Relaxed point defects in BiW2SSe3Br2Cl (C2)

Each is one defect in a periodic cell, named by the atoms that it adds and removes. Nearby atoms may have rearranged, and its site needn't be the most stable one. Unless it was free, the lattice is the bulk crystal's, which may come from another functional.

As in place of one Se atom (AsBi6Br12Cl6S6Se17W12, charge -1), relaxed in HSE06:
60
Lattice="9.9041 -5.7189 -0.0217 9.9041 5.7189 -0.0217 -2.3046 0 13.4881" pbc="T T T"
Bi 9.908 -4.363 -0.02
Bi 13.202 1.35 -0.022
Cl 8.799 -2.467 1.554
Cl 5.502 3.244 1.559
Cl 12.104 3.249 1.554
Br 5.546 -0.603 1.706
Br 12.134 -0.606 1.698
Br 2.235 1.358 1.75
Br 8.837 1.362 1.721
Br 15.438 1.354 1.722
Br 8.843 5.118 1.711
Se 8.758 -3.745 5.086
Se 3.791 -0.883 5.08
Se 7.111 -0.888 5.091
Se 10.396 -0.882 5.083
Se 13.712 -0.875 5.078
Se 16.998 -0.883 5.068
Se 5.446 1.981 5.093
Se 12.043 1.976 5.077
Se 10.405 4.829 5.084
S 12.062 -3.725 5.205
S 8.748 1.983 5.213
S 15.366 1.989 5.197
W 8.755 -5.651 6.724
W 3.834 -2.793 6.724
W 7.08 -2.809 6.728
W 10.443 -2.805 6.718
W 13.676 -2.799 6.714
W 2.165 0.111 6.728
W 5.438 0.059 6.724
W 8.756 0.117 6.722
W 12.056 0.071 6.717
W 15.363 0.121 6.707
W 7.136 2.912 6.725
W 10.367 2.908 6.721
S 5.451 -3.722 8.237
S 2.163 1.974 8.245
S 8.753 1.982 8.234
Se 13.72 -0.874 8.35
Se 8.767 -3.745 8.361
Se 0.529 -0.881 8.376
As 3.798 -0.886 8.413
Se 7.1 -0.881 8.361
Se 10.401 -0.882 8.358
Se 5.451 1.961 8.365
Se 12.07 1.99 8.351
Se 7.101 4.834 8.365
Br 5.361 -0.584 11.702
Br 11.957 -0.592 11.717
Br 2.047 1.375 11.734
Br 8.666 1.373 11.717
Br 15.266 1.375 11.71
Br 8.654 5.127 11.723
Cl 8.696 -2.467 11.879
Cl 11.999 3.25 11.884
Cl 5.399 3.26 11.882
Bi 7.582 -0.568 13.447
Bi 14.197 -0.573 13.45
Bi 0.992 -0.571 13.475
Bi 4.3 1.352 13.453
